Relaxed structures from a DFT study of the hcp Ru(0001) / 14.3 O atoms per nm² / CsCl-type RuAl(110) junction

They can include metastable forms and reference structures, such as a clean host or a free molecule. Learned potentials proposed many of the starting structures, and made any amorphous part.

One of the parted halves (Al11O14Ru87), relaxed in r2SCAN with the first 30 atoms held:
112
Lattice="7.231 0 0 2.4955 13.5281 0 0 0 35" pbc="T T F"
Ru 4.129 0.6 6.5
Ru 6.705 1.501 6.5
Ru 2.051 2.403 6.5
Ru 4.628 3.305 6.5
Ru 7.204 4.207 6.5
Ru 2.55 5.109 6.5
Ru 5.127 6.011 6.5
Ru 7.704 6.913 6.5
Ru 3.049 7.815 6.5
Ru 5.626 8.716 6.5
Ru 8.203 9.618 6.5
Ru 3.548 10.52 6.5
Ru 6.125 11.422 6.5
Ru 8.702 12.324 6.5
Ru 4.048 13.226 6.5
Ru 7.23 0.002 8.614
Ru 2.576 0.903 8.614
Ru 5.153 1.805 8.614
Ru 7.73 2.707 8.614
Ru 3.075 3.609 8.614
Ru 5.652 4.511 8.614
Ru 8.229 5.413 8.614
Ru 3.574 6.315 8.614
Ru 6.151 7.217 8.614
Ru 8.728 8.118 8.614
Ru 4.073 9.02 8.614
Ru 6.65 9.922 8.614
Ru 9.227 10.824 8.614
Ru 4.573 11.726 8.614
Ru 7.149 12.628 8.614
Ru 4.123 0.602 10.747
Ru 2.047 2.397 10.744
Ru 4.626 3.295 10.737
Ru 7.199 4.194 10.728
Ru 2.55 5.097 10.712
Ru 5.126 6.004 10.71
Ru 7.701 6.904 10.698
Ru 3.052 7.815 10.707
Ru 5.625 8.723 10.714
Ru 8.206 9.628 10.724
Ru 3.556 10.534 10.728
Ru 6.125 11.438 10.745
Ru 8.696 12.343 10.744
Ru 6.702 1.493 10.752
Ru 4.039 13.241 10.751
Ru 5.634 4.514 12.837
Ru 1.004 5.411 12.824
Ru 3.576 6.309 12.811
Ru 6.157 7.204 12.801
Ru 1.496 8.096 12.788
Ru 4.062 9.016 12.825
Ru 6.652 9.924 12.84
Ru 9.229 10.847 12.834
Ru 2.572 0.903 12.908
Ru 5.139 1.812 12.902
Ru 0.499 2.698 12.888
Ru 3.072 3.605 12.853
Ru 4.567 11.751 12.868
Ru 7.157 12.645 12.894
Ru 2.498 13.527 12.914
Ru 8.289 9.566 14.845
Ru 3.543 10.504 14.85
Ru 6.683 1.49 14.938
Ru 7.166 4.228 14.926
Ru 5.143 6.029 14.939
Ru 7.713 6.92 14.911
Ru 3.039 7.833 14.925
Ru 5.608 8.675 14.868
Ru 6.097 11.433 14.865
Ru 8.683 12.273 14.927
Ru 4.109 0.616 14.959
Ru 2.075 2.434 14.964
Ru 4.628 3.312 14.98
Ru 2.553 5.136 14.957
Ru 4.041 13.227 14.969
Al 6.885 9.778 16.82
O 3.543 10.459 16.917
Ru 3.045 3.732 17.04
Ru 6.239 7.218 17.044
O 6.035 11.341 16.954
O 8.615 12.122 17.045
O 4.075 0.526 17.107
O 6.691 1.405 17.097
Al 7.724 2.88 17.063
Ru 5.61 4.638 17.099
Ru 1.037 5.475 17.069
Ru 3.609 6.322 17.072
Ru 1.517 8.062 17.064
O 4.014 13.124 17.117
Al 4.226 8.824 17.253
Al 1.995 10.623 17.926
Al 5.175 1.562 18.122
Al 7.145 12.39 18.137
Al 2.643 0.529 18.234
Al 4.532 11.461 18.167
Al 2.526 13.375 18.223
O 7.519 10.438 18.74
O 4.828 9.687 18.867
O 5.685 0.106 19.032
O 2.94 11.717 18.993
O 1.179 1.159 19.073
Ru 7.135 4.316 19.13
Ru 2.573 5.263 19.133
O 5.63 12.564 19.075
O 3.576 1.918 19.213
Ru 5.073 6.198 19.203
Ru 7.869 6.804 19.199
Ru 2.949 7.739 19.211
Al 6.425 9.042 19.227
Ru 4.69 3.752 19.267
Al 1.932 2.74 19.434
O 6.293 7.589 20.228

One of the parted halves (Al11O13Ru87), relaxed in r2SCAN with the first 30 atoms held:
111
Lattice="7.231 0 0 2.4955 13.5281 0 0 0 35" pbc="T T F"
Ru 4.129 0.6 6.5
Ru 6.705 1.501 6.5
Ru 2.051 2.403 6.5
Ru 4.628 3.305 6.5
Ru 7.204 4.207 6.5
Ru 2.55 5.109 6.5
Ru 5.127 6.011 6.5
Ru 7.704 6.913 6.5
Ru 3.049 7.815 6.5
Ru 5.626 8.716 6.5
Ru 8.203 9.618 6.5
Ru 3.548 10.52 6.5
Ru 6.125 11.422 6.5
Ru 8.702 12.324 6.5
Ru 4.048 13.226 6.5
Ru 7.23 0.002 8.614
Ru 2.576 0.903 8.614
Ru 5.153 1.805 8.614
Ru 7.73 2.707 8.614
Ru 3.075 3.609 8.614
Ru 5.652 4.511 8.614
Ru 8.229 5.413 8.614
Ru 3.574 6.315 8.614
Ru 6.151 7.217 8.614
Ru 8.728 8.118 8.614
Ru 4.073 9.02 8.614
Ru 6.65 9.922 8.614
Ru 9.227 10.824 8.614
Ru 4.573 11.726 8.614
Ru 7.149 12.628 8.614
Ru 4.124 0.601 10.746
Ru 6.704 1.493 10.749
Ru 2.047 2.394 10.744
Ru 4.627 3.296 10.737
Ru 7.199 4.194 10.728
Ru 2.55 5.098 10.713
Ru 5.125 6.005 10.707
Ru 7.702 6.906 10.697
Ru 3.053 7.815 10.707
Ru 5.626 8.723 10.716
Ru 8.207 9.628 10.726
Ru 3.557 10.534 10.729
Ru 6.127 11.437 10.746
Ru 8.7 12.339 10.744
Ru 4.042 13.238 10.751
Ru 3.071 3.603 12.849
Ru 5.636 4.512 12.837
Ru 1.001 5.412 12.82
Ru 3.576 6.31 12.814
Ru 6.159 7.204 12.804
Ru 1.5 8.095 12.792
Ru 4.063 9.015 12.827
Ru 6.656 9.921 12.842
Ru 2.005 10.843 12.84
Ru 0.009 -0.001 12.911
Ru 2.576 0.9 12.904
Ru 5.142 1.809 12.895
Ru 0.498 2.699 12.885
Ru 4.569 11.747 12.871
Ru 7.162 12.644 12.891
Ru 6.687 1.488 14.934
Ru 7.162 4.22 14.941
Ru 2.549 5.139 14.939
Ru 5.132 6.031 14.933
Ru 7.711 6.918 14.909
Ru 3.046 7.83 14.932
Ru 5.607 8.675 14.873
Ru 8.295 9.564 14.855
Ru 3.556 10.491 14.86
Ru 6.107 11.435 14.86
Ru 8.698 12.277 14.922
Ru 4.116 0.619 14.959
Ru 2.073 2.432 14.961
Ru 4.625 3.305 14.971
Ru 4.052 13.227 14.97
Al 6.888 9.797 16.829
O 3.6 10.419 16.942
O 6.064 11.37 16.936
Ru 3.013 3.729 17.024
Ru 8.23 5.459 17.043
Ru 6.215 7.221 17.038
O 8.666 12.147 17.027
O 4.092 0.539 17.112
O 6.705 1.393 17.089
Al 7.733 2.862 17.069
Ru 5.583 4.61 17.082
Ru 3.585 6.322 17.076
Ru 1.507 8.052 17.075
O 4.046 13.124 17.111
Al 4.253 8.793 17.37
Al 2.041 10.639 17.896
Al 5.2 1.551 18.129
Al 7.183 12.387 18.131
Al 2.664 0.523 18.247
Al 4.589 11.446 18.183
Al 2.555 13.363 18.209
O 7.59 10.484 18.68
O 5.007 9.7 18.864
O 5.718 0.095 19.031
O 2.987 11.705 18.985
O 1.175 1.144 19.07
Ru 7.084 4.346 19.12
Ru 2.478 5.222 19.119
Ru 5.114 6.129 19.122
O 5.67 12.563 19.078
Ru 4.594 3.696 19.222
Ru 7.728 6.798 19.158
O 3.564 1.869 19.278
Ru 2.941 7.647 19.265
Al 6.615 9.013 19.265
Al 1.921 2.713 19.461

One of the parted halves (Al32ORu32), relaxed in r2SCAN with the first 32 atoms held:
65
Lattice="7.231 0 0 2.4955 13.5281 0 0 0 35" pbc="T T F"
Ru 5.842 0.046 25.604
Al 1.027 0.892 25.604
Ru 3.443 1.737 25.604
Al 5.858 2.583 25.604
Ru 1.043 3.428 25.604
Al 3.459 4.274 25.604
Ru 5.874 5.119 25.604
Al 8.29 5.965 25.604
Ru 3.475 6.81 25.604
Al 5.89 7.656 25.604
Ru 8.306 8.501 25.604
Al 3.491 9.347 25.604
Ru 5.906 10.192 25.604
Al 8.322 11.038 25.604
Ru 3.507 11.883 25.604
Al 5.922 12.729 25.604
Ru 2.227 0.046 27.735
Al 4.643 0.892 27.735
Ru 7.058 1.737 27.735
Al 2.243 2.583 27.735
Ru 4.659 3.428 27.735
Al 7.074 4.274 27.735
Ru 2.259 5.119 27.735
Al 4.675 5.965 27.735
Ru 7.09 6.81 27.735
Al 2.275 7.656 27.735
Ru 4.691 8.501 27.735
Al 7.106 9.347 27.735
Ru 2.291 10.192 27.735
Al 4.707 11.038 27.735
Ru 7.122 11.883 27.735
Al 9.538 12.729 27.735
O 7.121 11.881 20.317
Al 8.382 10.983 21.272
Al 5.86 12.779 21.272
Ru 5.826 0.029 21.386
Al 0.987 0.885 21.393
Ru 3.41 1.755 21.381
Al 5.852 2.558 21.404
Ru 1.044 3.43 21.364
Al 3.46 4.282 21.39
Ru 5.872 5.117 21.367
Al 8.285 5.952 21.39
Ru 3.471 6.804 21.365
Al 5.893 7.676 21.404
Ru 8.336 8.479 21.381
Al 3.528 9.349 21.393
Ru 5.921 10.205 21.386
Ru 3.506 11.881 21.389
Ru 2.24 0.041 23.487
Al 4.653 0.897 23.494
Ru 7.064 1.743 23.494
Al 2.241 2.583 23.504
Ru 4.659 3.43 23.498
Al 7.075 4.273 23.497
Ru 2.258 5.118 23.5
Al 4.673 5.964 23.497
Ru 7.088 6.806 23.498
Al 2.275 7.654 23.504
Ru 4.683 8.493 23.494
Al 7.095 9.339 23.494
Ru 2.277 10.195 23.487
Al 4.702 11.025 23.499
Ru 7.121 11.882 23.473
Al 9.541 12.739 23.499

One of the parted halves (Al2Ru81), relaxed in r2SCAN with the first 30 atoms held:
83
Lattice="7.231 0 0 2.4955 13.5281 0 0 0 35" pbc="T T F"
Ru 4.129 0.6 6.5
Ru 6.705 1.501 6.5
Ru 2.051 2.403 6.5
Ru 4.628 3.305 6.5
Ru 7.204 4.207 6.5
Ru 2.55 5.109 6.5
Ru 5.127 6.011 6.5
Ru 7.704 6.913 6.5
Ru 3.049 7.815 6.5
Ru 5.626 8.716 6.5
Ru 8.203 9.618 6.5
Ru 3.548 10.52 6.5
Ru 6.125 11.422 6.5
Ru 8.702 12.324 6.5
Ru 4.048 13.226 6.5
Ru 7.23 0.002 8.614
Ru 2.576 0.903 8.614
Ru 5.153 1.805 8.614
Ru 7.73 2.707 8.614
Ru 3.075 3.609 8.614
Ru 5.652 4.511 8.614
Ru 8.229 5.413 8.614
Ru 3.574 6.315 8.614
Ru 6.151 7.217 8.614
Ru 8.728 8.118 8.614
Ru 4.073 9.02 8.614
Ru 6.65 9.922 8.614
Ru 9.227 10.824 8.614
Ru 4.573 11.726 8.614
Ru 7.149 12.628 8.614
Ru 4.129 0.598 10.736
Ru 6.707 1.502 10.735
Ru 2.045 2.405 10.736
Ru 4.625 3.3 10.721
Ru 7.202 4.199 10.724
Ru 2.549 5.106 10.716
Ru 5.121 6.008 10.715
Ru 7.701 6.918 10.707
Ru 3.049 7.816 10.715
Ru 5.625 8.724 10.722
Ru 8.198 9.624 10.735
Ru 3.551 10.528 10.723
Ru 6.128 11.42 10.744
Ru 8.701 12.328 10.738
Ru 4.046 13.227 10.738
Ru 3.082 3.596 12.849
Ru 5.617 4.495 12.829
Ru 8.228 5.433 12.824
Ru 3.563 6.325 12.835
Ru 6.149 7.215 12.818
Ru 1.5 8.111 12.838
Ru 4.049 9.042 12.841
Ru 0.005 0.005 12.893
Ru 2.577 0.881 12.867
Ru 5.149 1.801 12.874
Ru 0.497 2.678 12.874
Ru 6.651 9.935 12.885
Ru 2.007 10.85 12.862
Ru 4.582 11.73 12.885
Ru 7.159 12.616 12.881
Ru 4.137 0.567 14.915
Ru 2.084 2.381 14.945
Ru 7.178 4.227 14.881
Ru 2.521 5.115 14.937
Ru 5.12 6.016 14.931
Ru 7.68 6.91 14.933
Ru 5.572 8.67 14.899
Ru 8.276 9.619 14.92
Ru 3.548 10.528 14.904
Ru 8.71 12.332 14.912
Ru 4.07 13.212 14.919
Ru 6.685 1.482 14.966
Ru 4.629 3.264 14.973
Ru 3.068 7.851 14.96
Ru 6.125 11.443 14.967
Ru 3.555 6.253 16.943
Al 6.712 9.7 16.88
Al 0.554 2.89 16.956
Ru 3.097 3.754 16.965
Ru 5.605 4.573 16.96
Ru 8.231 5.483 16.964
Ru 6.193 7.081 16.974
Ru 1.492 7.979 16.958

One of the parted halves (Al41O14Ru38), relaxed in r2SCAN with the first 32 atoms held:
93
Lattice="7.231 0 0 2.4955 13.5281 0 0 0 35" pbc="T T F"
Ru 5.842 0.046 25.604
Al 1.027 0.892 25.604
Ru 3.443 1.737 25.604
Al 5.858 2.583 25.604
Ru 1.043 3.428 25.604
Al 3.459 4.274 25.604
Ru 5.874 5.119 25.604
Al 8.29 5.965 25.604
Ru 3.475 6.81 25.604
Al 5.89 7.656 25.604
Ru 8.306 8.501 25.604
Al 3.491 9.347 25.604
Ru 5.906 10.192 25.604
Al 8.322 11.038 25.604
Ru 3.507 11.883 25.604
Al 5.922 12.729 25.604
Ru 2.227 0.046 27.735
Al 4.643 0.892 27.735
Ru 7.058 1.737 27.735
Al 2.243 2.583 27.735
Ru 4.659 3.428 27.735
Al 7.074 4.274 27.735
Ru 2.259 5.119 27.735
Al 4.675 5.965 27.735
Ru 7.09 6.81 27.735
Al 2.275 7.656 27.735
Ru 4.691 8.501 27.735
Al 7.106 9.347 27.735
Ru 2.291 10.192 27.735
Al 4.707 11.038 27.735
Ru 7.122 11.883 27.735
Al 9.538 12.729 27.735
O 9.438 12.271 17.126
O 4.863 12.972 17.279
O 4.927 0.652 17.398
O 0.385 1.636 17.413
O 3.048 2.495 17.847
O 3.1 9.092 17.799
O 5.462 7.091 17.989
Al 2.537 10.749 17.999
Al 3.262 13.459 18.011
Al 3.316 0.744 18.1
O 5.829 9.997 18.05
Al 8.006 12.664 18.227
Al 6.04 1.8 18.252
Al 4.719 8.638 18.341
Al 5.259 11.632 18.419
Al 1.412 2.639 18.556
O 8.155 10.871 18.619
Ru 2.217 7.664 19.142
O 3.661 11.569 19.107
O 6.525 0.216 19.236
Ru 4.509 5.845 19.226
Ru 7.167 6.784 19.209
O 6.418 12.715 19.213
O 1.817 0.889 19.338
Ru 4.156 3.37 19.328
Ru 6.711 4.145 19.277
Al 7.218 9.527 19.261
Ru 2.02 5.178 19.38
O 4.751 8.879 20.136
Al 1.212 0.903 21.135
Al 6.136 12.773 21.203
Ru 3.562 1.857 21.258
Al 5.903 2.618 21.315
Ru 0.991 3.447 21.273
Ru 3.389 6.776 21.32
Al 5.839 7.698 21.282
Ru 8.315 8.496 21.27
Ru 6.037 0.066 21.382
Ru 5.728 5.165 21.358
Al 3.466 9.333 21.398
Ru 3.613 11.842 21.378
Al 3.337 4.332 21.49
Al 8.183 5.978 21.459
Ru 5.97 10.254 21.455
Al 8.39 11.033 21.489
Ru 2.249 0.033 23.359
Ru 7.085 1.695 23.425
Al 4.656 0.902 23.481
Al 2.242 2.567 23.49
Ru 4.668 3.417 23.451
Al 7.068 4.239 23.51
Ru 2.213 5.123 23.509
Ru 7.026 6.809 23.468
Al 2.227 7.662 23.519
Ru 4.674 8.477 23.458
Al 7.115 9.363 23.53
Ru 2.304 10.178 23.507
Al 4.717 11.041 23.546
Ru 7.14 11.924 23.465
Al 2.344 12.701 23.519
Al 4.626 5.952 23.554

One of the parted halves (Al11O12Ru87), relaxed in r2SCAN with the first 30 atoms held:
110
Lattice="7.231 0 0 2.4955 13.5281 0 0 0 35" pbc="T T F"
Ru 4.129 0.6 6.5
Ru 6.705 1.501 6.5
Ru 2.051 2.403 6.5
Ru 4.628 3.305 6.5
Ru 7.204 4.207 6.5
Ru 2.55 5.109 6.5
Ru 5.127 6.011 6.5
Ru 7.704 6.913 6.5
Ru 3.049 7.815 6.5
Ru 5.626 8.716 6.5
Ru 8.203 9.618 6.5
Ru 3.548 10.52 6.5
Ru 6.125 11.422 6.5
Ru 8.702 12.324 6.5
Ru 4.048 13.226 6.5
Ru 7.23 0.002 8.614
Ru 2.576 0.903 8.614
Ru 5.153 1.805 8.614
Ru 7.73 2.707 8.614
Ru 3.075 3.609 8.614
Ru 5.652 4.511 8.614
Ru 8.229 5.413 8.614
Ru 3.574 6.315 8.614
Ru 6.151 7.217 8.614
Ru 8.728 8.118 8.614
Ru 4.073 9.02 8.614
Ru 6.65 9.922 8.614
Ru 9.227 10.824 8.614
Ru 4.573 11.726 8.614
Ru 7.149 12.628 8.614
Ru 4.138 0.594 10.743
Ru 2.048 2.405 10.737
Ru 4.629 3.292 10.729
Ru 7.2 4.2 10.721
Ru 2.545 5.109 10.712
Ru 5.12 6.01 10.708
Ru 7.702 6.912 10.709
Ru 3.043 7.815 10.714
Ru 5.626 8.72 10.724
Ru 8.202 9.625 10.733
Ru 3.554 10.533 10.721
Ru 6.136 11.43 10.745
Ru 8.694 12.333 10.735
Ru 4.044 13.231 10.734
Ru 6.701 1.496 10.751
Ru 3.079 3.617 12.834
Ru 5.628 4.513 12.819
Ru 8.218 5.425 12.83
Ru 3.568 6.324 12.828
Ru 6.151 7.203 12.812
Ru 8.723 8.103 12.825
Ru 4.048 9.024 12.823
Ru 2.02 10.841 12.844
Ru 0.01 0.009 12.891
Ru 2.582 0.896 12.852
Ru 5.153 1.788 12.894
Ru 7.723 2.698 12.862
Ru 6.649 9.931 12.881
Ru 4.592 11.729 12.862
Ru 7.165 12.63 12.911
Ru 2.079 2.434 14.904
Ru 4.624 3.282 14.938
Ru 7.156 4.227 14.907
Ru 2.515 5.154 14.91
Ru 5.116 6.004 14.945
Ru 5.546 8.635 14.866
Ru 8.323 9.576 14.879
Ru 3.586 10.484 14.862
Ru 6.109 11.459 14.95
Ru 8.76 12.283 14.914
Ru 4.067 13.254 14.886
Ru 4.063 0.591 14.967
Ru 7.685 6.917 14.95
Ru 3.032 7.847 14.973
Ru 6.749 1.482 15.058
Al 6.743 9.604 16.768
Al 0.572 2.832 17.006
Ru 3.034 3.764 16.973
O 9.069 12.021 17.013
O 3.776 0.69 17.127
Ru 5.565 4.481 17.088
Ru 8.173 5.411 17.078
Ru 3.519 6.327 17.071
Ru 6.109 7.121 17.065
Ru 8.627 8.039 17.178
O 6.42 11.296 17.243
Al 5.216 1.721 17.26
Al 0.289 0.059 17.474
Al 2.262 10.362 17.644
O 3.941 10.152 18.108
O 1.226 1.602 18.213
Al 7.697 12.359 18.317
O 4.086 12.744 18.332
O 6.012 0.475 18.368
Al 2.859 0.477 18.646
Al 4.784 8.613 18.615
Al 5.19 11.352 18.629
Ru 2.443 5.132 19.082
Ru 4.977 5.922 19.115
O 8.523 10.918 19.133
Ru 4.471 3.427 19.215
Ru 6.976 4.297 19.163
Ru 7.528 6.648 19.215
Al 7.65 9.426 19.435
O 6.284 12.618 19.365
Al 1.723 2.771 19.534
Ru 2.75 7.504 19.46
O 5.923 9.802 19.464
O 3.203 1.83 19.809
O 8.31 8.146 20.43

One of the parted halves (Al32O2Ru32), relaxed in r2SCAN with the first 32 atoms held:
66
Lattice="7.231 0 0 2.4955 13.5281 0 0 0 35" pbc="T T F"
Ru 5.842 0.046 25.604
Al 1.027 0.892 25.604
Ru 3.443 1.737 25.604
Al 5.858 2.583 25.604
Ru 1.043 3.428 25.604
Al 3.459 4.274 25.604
Ru 5.874 5.119 25.604
Al 8.29 5.965 25.604
Ru 3.475 6.81 25.604
Al 5.89 7.656 25.604
Ru 8.306 8.501 25.604
Al 3.491 9.347 25.604
Ru 5.906 10.192 25.604
Al 8.322 11.038 25.604
Ru 3.507 11.883 25.604
Al 5.922 12.729 25.604
Ru 2.227 0.046 27.735
Al 4.643 0.892 27.735
Ru 7.058 1.737 27.735
Al 2.243 2.583 27.735
Ru 4.659 3.428 27.735
Al 7.074 4.274 27.735
Ru 2.259 5.119 27.735
Al 4.675 5.965 27.735
Ru 7.09 6.81 27.735
Al 2.275 7.656 27.735
Ru 4.691 8.501 27.735
Al 7.106 9.347 27.735
Ru 2.291 10.192 27.735
Al 4.707 11.038 27.735
Ru 7.122 11.883 27.735
Al 9.538 12.729 27.735
O 2.329 5.081 20.285
O 7.02 6.843 20.287
Al 8.293 5.966 21.196
Al 3.548 4.218 21.305
Al 5.803 7.714 21.303
Ru 5.843 0.052 21.372
Al 1.034 0.898 21.404
Ru 3.477 1.709 21.379
Al 5.898 2.616 21.402
Ru 1.08 3.411 21.392
Ru 5.88 5.14 21.411
Ru 3.472 6.794 21.412
Ru 8.272 8.521 21.391
Al 3.453 9.317 21.402
Ru 5.875 10.221 21.379
Al 8.317 11.034 21.404
Ru 3.507 11.881 21.372
Al 5.923 12.729 21.402
Ru 2.225 0.042 23.503
Al 4.643 0.893 23.509
Ru 7.053 1.726 23.492
Al 2.236 2.576 23.498
Ru 4.646 3.428 23.486
Al 7.066 4.254 23.493
Ru 2.249 5.126 23.471
Al 4.675 5.964 23.505
Ru 7.099 6.804 23.471
Al 2.283 7.675 23.493
Ru 4.703 8.501 23.487
Al 7.113 9.353 23.498
Ru 2.295 10.204 23.492
Al 4.706 11.036 23.508
Ru 7.123 11.886 23.503
Al 9.537 12.729 23.501

One of the parted halves (Al11O11Ru87), relaxed in r2SCAN with the first 30 atoms held:
109
Lattice="7.231 0 0 2.4955 13.5281 0 0 0 35" pbc="T T F"
Ru 4.129 0.6 6.5
Ru 6.705 1.501 6.5
Ru 2.051 2.403 6.5
Ru 4.628 3.305 6.5
Ru 7.204 4.207 6.5
Ru 2.55 5.109 6.5
Ru 5.127 6.011 6.5
Ru 7.704 6.913 6.5
Ru 3.049 7.815 6.5
Ru 5.626 8.716 6.5
Ru 8.203 9.618 6.5
Ru 3.548 10.52 6.5
Ru 6.125 11.422 6.5
Ru 8.702 12.324 6.5
Ru 4.048 13.226 6.5
Ru 7.23 0.002 8.614
Ru 2.576 0.903 8.614
Ru 5.153 1.805 8.614
Ru 7.73 2.707 8.614
Ru 3.075 3.609 8.614
Ru 5.652 4.511 8.614
Ru 8.229 5.413 8.614
Ru 3.574 6.315 8.614
Ru 6.151 7.217 8.614
Ru 8.728 8.118 8.614
Ru 4.073 9.02 8.614
Ru 6.65 9.922 8.614
Ru 9.227 10.824 8.614
Ru 4.573 11.726 8.614
Ru 7.149 12.628 8.614
Ru 4.141 0.59 10.731
Ru 6.708 1.498 10.739
Ru 2.045 2.416 10.724
Ru 4.622 3.303 10.722
Ru 7.199 4.203 10.719
Ru 2.543 5.112 10.714
Ru 5.118 6.017 10.712
Ru 7.701 6.918 10.716
Ru 3.043 7.818 10.721
Ru 5.628 8.723 10.731
Ru 8.205 9.625 10.74
Ru 3.552 10.527 10.728
Ru 6.138 11.419 10.745
Ru 8.704 12.324 10.736
Ru 4.045 13.222 10.735
Ru 2.576 0.906 12.804
Ru 3.051 3.614 12.835
Ru 5.626 4.519 12.811
Ru 8.217 5.429 12.835
Ru 3.565 6.327 12.841
Ru 6.147 7.211 12.826
Ru 8.725 8.111 12.844
Ru 4.054 9.024 12.839
Ru 0.004 0 12.868
Ru 5.147 1.791 12.859
Ru 0.499 2.698 12.855
Ru 6.662 9.924 12.9
Ru 2.028 10.841 12.873
Ru 4.597 11.719 12.869
Ru 7.177 12.612 12.888
Ru 4.096 0.569 14.888
Ru 2.049 2.363 14.944
Ru 4.607 3.288 14.894
Ru 7.152 4.221 14.899
Ru 2.507 5.143 14.919
Ru 5.553 8.652 14.906
Ru 8.335 9.599 14.929
Ru 3.6 10.501 14.894
Ru 4.086 13.253 14.893
Ru 6.672 1.479 14.968
Ru 5.111 6.002 14.955
Ru 7.682 6.919 14.965
Ru 3.037 7.842 14.989
Ru 6.109 11.492 14.952
Ru 8.756 12.327 14.951
Al 6.775 9.626 16.816
Al 4.946 1.759 17.037
Al 7.647 2.729 16.973
Ru 2.984 3.662 16.963
Ru 5.543 4.437 17.071
Ru 8.151 5.374 17.062
Ru 3.515 6.302 17.074
Ru 6.114 7.101 17.085
Ru 8.659 8.005 17.196
O 9.328 12.192 17.423
Al 3.465 13.386 17.365
O 6.587 11.245 17.533
Al 2.435 10.35 17.723
O 0.736 1.451 18.244
O 4.868 0.441 18.254
O 4.082 10.17 18.326
Al 7.858 12.186 18.516
O 4.592 12.836 18.641
Al 4.853 8.55 18.74
Al 5.408 11.224 18.948
Ru 2.429 5.012 19.049
Ru 6.966 4.215 19.142
Ru 4.957 5.855 19.106
Ru 4.448 3.39 19.199
Ru 7.529 6.547 19.23
O 8.694 10.717 19.247
Al 3.458 0.237 19.35
Al 1.694 2.573 19.307
Ru 2.788 7.377 19.461
Al 7.761 9.261 19.492
O 6.038 9.612 19.656
O 6.625 12.251 19.909
O 3.078 1.773 20.03
O 8.382 7.957 20.488

One of the parted halves (Al32O3Ru32), relaxed in r2SCAN with the first 32 atoms held:
67
Lattice="7.231 0 0 2.4955 13.5281 0 0 0 35" pbc="T T F"
Ru 5.842 0.046 25.604
Al 1.027 0.892 25.604
Ru 3.443 1.737 25.604
Al 5.858 2.583 25.604
Ru 1.043 3.428 25.604
Al 3.459 4.274 25.604
Ru 5.874 5.119 25.604
Al 8.29 5.965 25.604
Ru 3.475 6.81 25.604
Al 5.89 7.656 25.604
Ru 8.306 8.501 25.604
Al 3.491 9.347 25.604
Ru 5.906 10.192 25.604
Al 8.322 11.038 25.604
Ru 3.507 11.883 25.604
Al 5.922 12.729 25.604
Ru 2.227 0.046 27.735
Al 4.643 0.892 27.735
Ru 7.058 1.737 27.735
Al 2.243 2.583 27.735
Ru 4.659 3.428 27.735
Al 7.074 4.274 27.735
Ru 2.259 5.119 27.735
Al 4.675 5.965 27.735
Ru 7.09 6.81 27.735
Al 2.275 7.656 27.735
Ru 4.691 8.501 27.735
Al 7.106 9.347 27.735
Ru 2.291 10.192 27.735
Al 4.707 11.038 27.735
Ru 7.122 11.883 27.735
Al 9.538 12.729 27.735
O 2.213 4.781 20.163
O 7.164 6.787 20.242
O 4.667 8.617 20.264
Al 1.244 5.953 21.122
Al 5.925 7.693 21.146
Al 3.566 4.339 21.291
Al 3.41 9.454 21.264
Ru 5.84 0.058 21.385
Al 1.046 0.934 21.426
Ru 3.493 1.73 21.398
Al 5.912 2.628 21.41
Ru 1.095 3.405 21.382
Ru 5.948 5.154 21.433
Ru 8.326 8.504 21.422
Ru 5.879 10.218 21.396
Al 8.282 11.019 21.405
Ru 3.453 11.948 21.381
Al 5.906 12.715 21.414
Ru 3.557 6.921 21.511
Ru 2.238 5.126 23.439
Ru 2.225 0.047 23.508
Al 4.636 0.89 23.521
Ru 7.044 1.713 23.5
Al 2.225 2.579 23.507
Ru 4.641 3.419 23.47
Al 7.071 4.238 23.506
Al 4.671 5.926 23.526
Ru 7.079 6.808 23.452
Al 2.255 7.661 23.528
Ru 4.7 8.488 23.453
Al 7.113 9.367 23.497
Ru 2.307 10.192 23.486
Al 4.712 11.044 23.496
Ru 7.127 11.896 23.496
Al 9.536 12.72 23.519
